Relaxed structures: amorphous Sn42In32Ge26 oxide

A learned potential made each cell by melting and quenching, and DFT then relaxed it at 0 K.

A cell of the glass, with its volume free (Ge9In12O66Sn15), relaxed in r2SCAN+rVV10:
102
Lattice="10.9119 0 0 0 10.9119 0 0 0 10.9119" pbc="T T T"
Sn 3.683 1.014 0.108
O 5.737 1.23 0.123
O 7.929 7.829 0.15
O 3.408 9.847 0.235
Sn 1.391 3.413 0.498
In 10.45 6.177 0.497
O 10.249 10.326 0.542
O 1.562 1.349 0.646
O 7.585 10.323 0.749
O 7.343 4.439 0.778
O 10.32 3.888 1.163
O 3.885 5.179 1.232
Ge 8.674 3.281 1.427
Sn 7.121 6.416 1.466
O 10.783 7.957 1.55
Sn 8.99 9.036 1.577
Sn 6.776 0.874 1.793
O 8.992 6.216 2.013
In 0.322 0.432 2.153
O 3.973 0.512 2.243
O 8.623 1.622 2.243
O 2.659 7.503 2.185
Sn 3.391 9.447 2.188
O 5.061 8.074 2.264
O 2.012 3.393 2.405
Ge 4.068 6.35 2.485
O 7.517 8.165 2.791
O 5.941 2.343 2.856
O 1.563 9.799 2.892
O 5.818 5.767 2.953
O 8.242 3.933 3.123
O 9.719 10.093 3.137
O 0.634 5.745 3.343
Sn 0.931 7.829 3.301
O 6.251 10.652 3.382
Ge 6.092 8.899 3.622
Ge 1.898 4.551 3.662
O 0.02 1.76 3.773
O 3.328 5.61 3.95
In 9.428 5.768 3.969
Sn 4.713 1.245 4.085
Sn 6.4 4.117 4.063
O 4.211 9.308 4.206
In 8.916 2.095 4.402
O 10.156 7.747 4.442
O 4.504 3.327 4.523
O 2.984 0.935 5.014
O 9.91 4.07 5.038
O 7.562 5.765 4.968
O 1.865 7.943 5.094
O 1.97 3.61 5.196
Sn 9.803 9.621 5.174
O 8.472 0.214 5.334
O 7.149 2.77 5.318
O 6.553 8.596 5.325
Sn 1.096 1.56 5.438
Ge 3.295 8.705 5.612
O 0.458 10.604 5.802
O 5.379 0.523 5.931
Ge 3.696 4.114 5.982
O 5.426 4.958 6.196
Sn 6.379 6.768 6.172
O 4.371 7.392 6.356
O 10.423 2.346 6.799
Ge 9.869 4.032 6.763
O 2.755 5.37 6.846
O 8.93 8.773 6.795
In 7.176 10.466 6.806
O 3.232 9.775 6.983
Sn 3.738 0.865 7.1
O 4.245 2.857 7.159
In 6.384 3.093 7.243
O 1.905 1.614 7.278
O 10.723 5.496 7.323
O 8.317 4.097 7.563
Ge 3.596 6.679 7.916
O 7.065 1.307 7.969
O 7.21 6.855 7.99
In 9.441 7.145 8.032
O 2.059 7.432 8.373
In 0.317 1.446 8.585
In 1.403 5.187 8.731
O 6.883 9.687 8.808
O 9.55 0.169 8.944
O 4.586 7.934 8.884
O 3.858 0.402 9.055
O 3.609 5.356 9.123
In 2.914 9.308 9.118
O 6.098 3.917 9.201
O 1.174 10.463 9.244
O 0.728 3.263 9.442
Sn 6.48 7.927 9.581
O 10.359 8.166 9.583
In 8.102 4.187 9.654
O 9.374 5.766 9.687
In 7.565 0.604 9.811
Ge 10.539 9.859 9.779
Sn 4.77 4.566 10.5
O 8.498 2.389 10.673
O 3.434 3.009 10.729
O 1.358 5.395 10.842
O 5.84 6.402 10.783

A cell of the glass, with its volume free (Ge9In10O63Sn15), relaxed in r2SCAN+rVV10:
97
Lattice="10.7148 0 0 0 10.7148 0 0 0 10.7148" pbc="T T T"
O 8.766 0.951 0.092
O 1.296 7.403 0.112
O 7.572 8.985 0.114
Ge 4.7 1.732 0.168
O 0.905 2.091 0.326
O 9.208 3.925 0.284
Ge 2.112 5.91 0.293
O 6.143 2.7 0.605
O 3.717 0.381 0.697
Sn 4.786 9.413 0.672
O 1.178 4.502 0.835
In 10.171 8.044 0.84
O 3.63 3.048 0.896
Ge 7.6 10.654 0.881
Ge 7.359 6.924 1.036
O 0.36 10.004 1.047
In 5.127 4.565 1.139
O 5.623 7.418 1.135
O 3.395 5.85 1.518
O 7.173 5.208 1.579
Sn 1.91 2.782 1.946
O 3.405 8.689 2.028
O 6.149 10.12 1.991
Sn 8.742 3.992 2.322
O 8.307 7.619 2.351
O 8.603 10.269 2.412
Sn 1.645 9.583 2.502
O 8.019 2.054 2.587
O 10.55 2.919 2.632
O 0.438 7.88 2.74
O 2.103 0.962 2.764
Sn 4.216 7.017 2.981
O 9.825 5.418 3.242
In 9.867 1.029 3.404
O 4.982 5.12 3.371
Sn 7.233 9.074 3.405
O 2.339 3.77 3.653
O 5.954 7.598 3.94
O 5.042 2.085 4.043
O 0.515 10.211 4.038
O 7.664 3.984 4.175
Sn 6.987 2.109 4.355
Sn 10.097 7.245 4.389
In 0.383 4.051 4.488
O 3.038 7.379 4.458
O 3.651 10.379 4.561
In 6.653 5.71 4.651
O 6.528 10.488 4.728
O 8.699 8.726 4.76
Sn 1.948 0.752 4.863
In 3.98 3.789 4.947
O 0.427 1.985 4.998
O 0.708 5.963 5.169
O 8.641 1.451 5.276
Ge 4.795 0.659 5.452
O 8.502 6.203 5.562
O 0.56 8.314 5.872
O 3.344 1.943 5.984
O 5.438 4.786 6.107
Sn 2.159 6.973 6.133
In 8.208 10.21 6.107
O 6.108 1.619 6.32
O 10.657 3.872 6.625
O 2.583 4.981 6.717
O 1.826 10.597 6.664
O 9.804 0.104 7.247
In 9.343 2.311 7.171
Ge 8.509 6.039 7.32
O 4.021 7.188 7.331
O 4.51 10.621 7.256
Sn 0.466 9.408 7.615
Ge 1.349 4.113 7.653
O 9.533 7.393 7.82
O 8.352 4.414 7.913
O 7.21 9.734 7.883
Sn 2.876 1.016 7.971
In 5.257 5.594 7.99
O 7.023 6.87 7.991
O 1.686 7.828 8.063
Sn 6.105 0.705 8.273
O 7.601 1.971 8.44
O 2.115 2.769 8.412
Ge 3.226 7.617 8.872
Sn 8.183 8.347 9.011
O 4.504 1.814 9.074
O 10.237 2.275 9.065
O 0.63 4.853 9.113
O 1.53 10.629 9.107
O 9.992 9.298 9.45
O 3.229 5.981 9.588
O 4.183 8.831 9.61
In 7.509 3.557 9.763
O 5.86 4.879 9.802
Sn 10.62 0.503 10.172
Ge 0.104 3.547 10.25
O 6.089 0.255 10.364
O 8.635 6.815 10.485

A cell of the glass, with its volume free (Ge9In12O64Sn14), relaxed in r2SCAN+rVV10:
99
Lattice="10.7327 0 0 0 10.7327 0 0 0 10.7327" pbc="T T T"
O 7.023 0.441 0.041
Ge 0.472 2.08 0.032
O 5.593 3.655 0.388
O 5.243 6.178 0.369
O 5.613 8.859 0.412
O 0.575 8.579 0.568
O 9.15 10.014 0.697
Ge 9.754 4.641 0.752
Ge 3.975 9.344 0.837
O 0.432 3.6 0.948
O 1.361 0.882 0.96
In 3.753 4.715 1.044
Ge 8.572 1 1.105
Sn 6.768 5.136 1.213
O 10.358 6.202 1.39
Sn 7.459 8.755 1.426
In 5.413 1.633 1.489
Sn 1.498 7.022 1.462
O 7.489 2.258 1.711
O 3.281 7.986 1.655
O 3.504 2.808 1.785
O 3.888 0.032 1.878
O 7.406 6.836 2.084
O 8.642 4.571 2.23
In 10.708 9.676 2.362
O 9.584 0.838 2.63
O 2.622 5.637 2.599
Sn 2.443 1.406 2.691
O 6.881 10.166 2.671
O 9.059 8.491 2.909
O 6.028 4.755 3.104
Sn 9.178 6.509 3.164
O 1.131 7.957 3.198
O 5.611 1.951 3.528
O 1.226 2.797 3.51
O 1.134 0.036 3.748
In 7.311 3.069 3.686
O 5.272 7.485 3.67
In 3.194 7.573 3.855
In 1.886 4.616 4.317
Ge 6.109 6.133 4.32
In 10.447 1.693 4.419
O 10.511 5.624 4.356
O 3.251 1.108 4.579
O 9.123 3.327 4.638
In 7.28 9.68 4.605
O 7.859 6.263 4.736
O 3.564 9.07 5.225
O 2.7 6.257 5.431
In 4.875 1.962 5.473
Sn 2.168 10.481 5.547
O 8.897 8.731 5.615
Ge 9.805 4.597 5.712
O 9.054 0.718 5.79
O 6.719 2.839 5.807
O 3.337 3.67 5.817
O 5.561 5.406 5.787
O 5.87 10.704 5.8
O 0.699 3.968 5.984
O 6.51 8.091 6.066
O 1.015 1.259 6.375
O 0.904 9.147 6.354
Ge 8.106 7.431 6.71
Sn 4.93 9.184 6.749
Sn 3.913 5.5 6.851
O 9.329 5.968 6.856
Sn 9.892 9.972 7.007
Sn 7.904 1.994 7.113
Sn 1.912 2.909 7.181
O 9.289 3.5 7.231
O 3.234 10.276 7.454
O 4.05 7.51 7.823
O 3.674 2.195 7.862
O 2.125 4.834 8.011
O 9.014 8.418 8.024
O 6.093 1.285 8.078
O 7.214 6.45 8.091
In 2.055 8.659 8.221
O 8.442 0.328 8.258
O 4.766 4.84 8.549
Sn 8.473 4.906 8.509
O 6.013 9.318 8.542
O 7.248 3.339 8.651
O 0.278 9.982 8.804
O 0.703 7.259 8.891
Ge 6.85 0.043 9.085
Sn 5.289 2.996 9.086
O 1.371 2.186 9.225
Ge 1.179 5.617 9.226
In 2.956 0.732 9.298
O 10.359 4.845 9.536
In 5.82 7.348 9.464
Sn 9.861 8.692 9.9
O 3.091 9.513 10.034
O 4.596 1.477 10.252
O 8.047 7.918 10.414
O 9.487 1.866 10.546
O 8.225 4.976 10.542
O 2.179 5.762 10.678

A cell of the glass, with its volume free (Ge9In10O63Sn15), relaxed in r2SCAN+rVV10:
97
Lattice="10.82 0 0 0 10.82 0 0 0 10.82" pbc="T T T"
O 2.73 3.101 0.13
Sn 4.357 7.523 0.146
In 7.284 9.943 0.213
O 9.635 3.873 0.285
O 4.019 5.528 0.422
O 1.018 5.621 0.422
O 1.133 1.209 0.48
O 6.327 6.643 0.494
O 5.169 9.288 0.612
Ge 0.013 10.669 0.698
Ge 8.039 3.468 0.927
O 9.38 6.417 0.978
O 9.173 10.69 1.141
O 4.262 1.331 1.193
In 1.349 7.667 1.24
Ge 7.67 6.72 1.616
O 7.909 8.477 1.666
O 0.553 9.458 1.837
O 6.673 0.188 1.95
Sn 2.468 2 1.977
O 7.589 4.858 1.966
O 3.271 7.625 1.991
O 8.44 2.241 2.089
In 10.698 5.097 2.261
Sn 4.785 10.377 2.288
O 1.75 3.883 2.629
O 2.915 10.782 2.708
In 9.464 9.158 2.825
O 6.015 2.842 2.913
O 0.779 1.29 3.058
Ge 7.055 1.436 3.144
O 10.795 7.229 3.055
O 6.958 6.687 3.374
Sn 6.214 4.701 3.508
O 4.31 5.241 3.538
O 5.15 8.807 3.596
In 9.975 2.307 3.785
O 10.035 4.291 3.941
Sn 3.736 7.294 3.892
O 3.365 2.391 4.031
O 5.597 0.608 4.146
O 8.395 0.988 4.232
Sn 2.632 4.218 4.445
O 2.079 6.149 4.44
In 1.691 10.701 4.351
O 8.249 9.185 4.55
O 10.712 9.638 4.62
O 2.38 8.674 4.675
O 7.488 4.359 4.911
Sn 0.678 7.627 4.934
Sn 6.65 8.094 4.863
Ge 4.564 1.537 5.218
O 5.004 6.995 5.451
O 5.235 3.118 5.694
O 3.075 0.594 5.783
O 10.458 1.448 5.783
Sn 9.21 10.568 5.852
O 1.195 3.843 6.085
O 8.071 6.826 6.309
O 3.437 4.86 6.385
Ge 7.756 5.078 6.446
O 0.028 6.54 6.404
O 6.368 8.859 6.697
O 5.117 0.913 6.962
O 7.97 0.576 7.092
Sn 10.41 3.055 7.07
Ge 4.83 4.055 7.115
O 9.913 9.127 7.14
O 8.607 3.798 7.238
O 6.168 5.221 7.295
Sn 1.593 5.529 7.286
O 2.383 7.439 7.293
In 4.499 7.717 7.344
Ge 3.515 0.152 7.517
O 1.785 10.425 7.764
Sn 6.482 10.46 7.95
Sn 8.741 7.79 8.048
O 4.407 9.632 8.242
O 0.072 4.665 8.396
In 1.212 8.58 8.631
O 10.626 1.959 8.662
O 4.909 3.629 8.797
O 3.251 1.376 8.85
O 2.638 5.156 8.917
O 8.185 6.011 9.044
O 5.053 6.992 9.137
O 7.604 9.074 9.116
O 10.411 7.385 9.221
Sn 1.331 0.998 9.259
In 6.189 5.293 9.623
O 6.332 0.573 9.725
O 0.285 10.135 9.859
Sn 9.96 5.536 9.959
In 4.921 2.068 10.211
O 2.441 8.104 10.331
O 6.728 3.425 10.601
Ge 2.582 4.796 10.598

A cell of the glass, with its volume free (Ge9In12O64Sn14), relaxed in r2SCAN+rVV10:
99
Lattice="10.8648 0 0 0 10.8648 0 0 0 10.8648" pbc="T T T"
Sn 10.157 3.188 0.181
O 7.738 6.489 0.222
O 9.392 1.091 0.343
O 1.267 2.687 0.533
O 8.2 3.354 0.697
O 1.23 10.661 0.688
O 9.737 8.828 0.8
O 2.151 5.602 0.865
O 3.495 8.173 1.058
O 4.8 10.736 1.096
O 6.027 5.088 1.612
O 3.87 3.543 1.693
In 7.677 1.402 1.78
O 6.769 8.672 1.81
In 3.732 1.404 1.978
Sn 1.872 3.942 2.041
O 10.625 3.911 2.127
Sn 7.607 6.168 2.283
Sn 4.781 9.124 2.32
O 9.578 6.442 2.384
Sn 2.569 6.878 2.403
Ge 10.249 8.047 2.396
O 5.858 2.209 2.547
O 1.09 8.162 2.467
Ge 5.313 3.892 2.692
O 3.276 10.438 3.041
O 4.414 7.251 3.131
O 2.185 2.264 3.176
O 7.918 4.441 3.342
O 7.954 0.226 3.489
Ge 9.543 3.939 3.531
O 2.23 5.257 3.523
O 9.551 8.884 3.736
Sn 7.6 9.136 3.838
O 9.665 2.188 3.882
O 7.098 7.128 3.964
O 5.615 9.494 4.172
O 5.05 4.59 4.267
In 0.82 2.044 4.662
O 2.721 8.456 4.746
Ge 2.791 10.211 4.705
O 10.515 4.525 4.853
In 5.218 6.971 5.034
O 1.215 0.005 5.144
In 8.734 1.039 5.475
In 3.634 4.213 5.719
O 0.571 7.063 5.67
O 3.847 0.168 5.801
O 6.713 0.967 5.905
O 1.855 3.308 5.967
O 7.422 9.152 5.974
Ge 10.423 5.745 6.119
O 8.709 6.19 6.238
O 3.327 6.271 6.161
Ge 2.163 7.624 6.211
Sn 5.575 10.163 6.246
O 7.611 3.369 6.313
O 10.552 1.746 6.469
O 5.984 5.775 6.65
O 9.718 10.158 6.576
O 4.902 8.329 6.704
Ge 7.54 5.006 6.886
O 4.691 3.156 7.194
Sn 0.701 10.632 7.188
O 1.865 8.962 7.32
Sn 6.452 2.161 7.548
Sn 8.659 8.712 7.504
O 10.8 4.927 7.614
Sn 0.779 3.079 7.671
O 1.843 1.282 7.992
O 5.626 0.287 8.094
O 10.111 7.602 8.24
O 8.259 1.53 8.317
In 5.256 6.962 8.31
O 7.89 4.761 8.624
O 7.348 7.543 8.605
O 2.161 4.087 8.82
O 3.115 6.952 8.846
In 4.076 3.541 9.207
O 0.149 10.458 9.225
O 10.754 2.332 9.32
O 8.449 9.748 9.32
In 9.116 6.256 9.401
O 5.959 2.598 9.534
O 3.09 10.407 9.514
O 5.112 5.319 9.625
In 1.496 5.844 9.742
Ge 8.43 0.612 9.763
O 5.223 8.854 9.833
Sn 4.986 0.26 9.976
Sn 1.63 1.1 10.046
Sn 3.138 8.536 10.005
O 1.181 8.01 10.334
O 10.494 5.097 10.386
O 3.587 1.785 10.465
In 6.76 4.425 10.464
In 7.197 8.566 10.602
Ge 0.241 9.461 10.719
O 6.952 0.361 10.795

A cell of the glass, with its volume free (Ge9In12O66Sn15), relaxed in r2SCAN+rVV10:
102
Lattice="10.874 0 0 0 10.874 0 0 0 10.874" pbc="T T T"
Sn 3.606 7.773 0.047
O 9.865 1.778 0.286
O 9.91 7.492 0.333
In 6.121 5.086 0.444
O 1.71 8.39 0.427
In 6.732 1.18 0.487
O 0.387 4.899 0.504
O 8.075 9.926 0.493
O 5.274 7.005 0.797
O 8.834 4.527 1.052
Sn 2.437 4.704 1.064
O 2.818 0.962 1.203
Ge 8.634 8.418 1.201
Sn 9.718 0.139 1.49
Sn 10.399 3.273 1.47
O 4.333 4.226 1.697
O 4.188 9.131 1.733
O 7.727 7.212 2.047
O 8.019 1.242 2.113
In 0.467 7.515 2.056
Ge 3.963 10.811 2.111
O 1.428 3.335 2.159
O 2.237 6.39 2.228
O 5.405 0.991 2.251
O 9.872 9.174 2.318
O 6.502 4.986 2.572
In 5.794 7.962 2.599
O 0.059 1.091 2.795
Sn 8.463 5.266 2.886
O 6.986 9.826 3.076
Sn 2.138 1.836 3.227
O 9.515 3.393 3.286
O 10.102 6.32 3.319
Ge 5.103 4.099 3.377
Ge 6.786 0.919 3.485
O 3.048 0.133 3.622
O 4.409 6.558 3.597
O 1.515 8.327 3.754
O 6.444 2.77 3.973
O 3.641 3.172 3.966
Ge 2.634 6.861 4.021
O 8.281 0.693 4.589
Sn 10.008 1.824 4.564
O 6.434 7.802 4.67
O 1.078 2.515 4.785
O 1.839 5.54 4.801
O 5.73 0.179 4.865
O 8.085 5.267 4.853
Sn 7.624 9.524 4.947
O 9.448 8.687 5.028
O 5.366 4.867 5.175
Sn 0.558 9.266 5.288
Ge 5.132 6.755 5.376
In 9.698 6.461 5.462
O 3.492 7.638 5.529
O 0.085 0.296 5.551
Sn 7.203 3.668 5.718
In 2.525 3.824 5.706
O 9.204 2.921 6.095
O 3.333 1.668 6.179
O 0.466 7.525 6.221
Ge 4.958 0.967 6.263
O 2.054 9.93 6.489
O 6.193 2.162 6.726
O 10.722 5.001 6.768
O 7.62 9.874 6.889
Sn 1.558 0.949 7.101
O 8.492 7.046 7.143
O 5.348 7.166 7.092
O 2.883 5.29 7.304
O 1.396 3.021 7.384
In 3.596 8.73 7.394
O 4.835 10.494 7.394
Ge 10.421 3.336 7.502
O 7.33 4.409 7.529
Sn 1.207 6.311 7.551
O 10.488 1.477 7.818
Ge 8.512 8.656 7.795
In 6.761 6.324 8.33
O 10.028 9.407 8.316
O 1.969 7.952 8.52
O 4.376 2.419 8.726
In 6.442 2.969 8.767
O 2.111 0.369 8.953
In 3.511 4.357 8.997
O 9.754 3.768 9.077
O 10.77 6.649 9.055
O 7.358 8.455 9.115
In 6.032 10.048 9.065
In 9.53 0.574 9.317
O 7.447 0.873 9.31
O 5.407 5.016 9.308
O 4.428 8.65 9.36
Sn 0.425 8.566 9.753
Sn 3.318 1.401 10.11
O 7.751 5.968 10.11
Sn 9.635 5.443 10.207
O 2.915 5.929 10.401
O 2.522 3.241 10.473
O 4.976 0.285 10.558
O 10.691 10.287 10.663
O 6.591 3.113 10.812
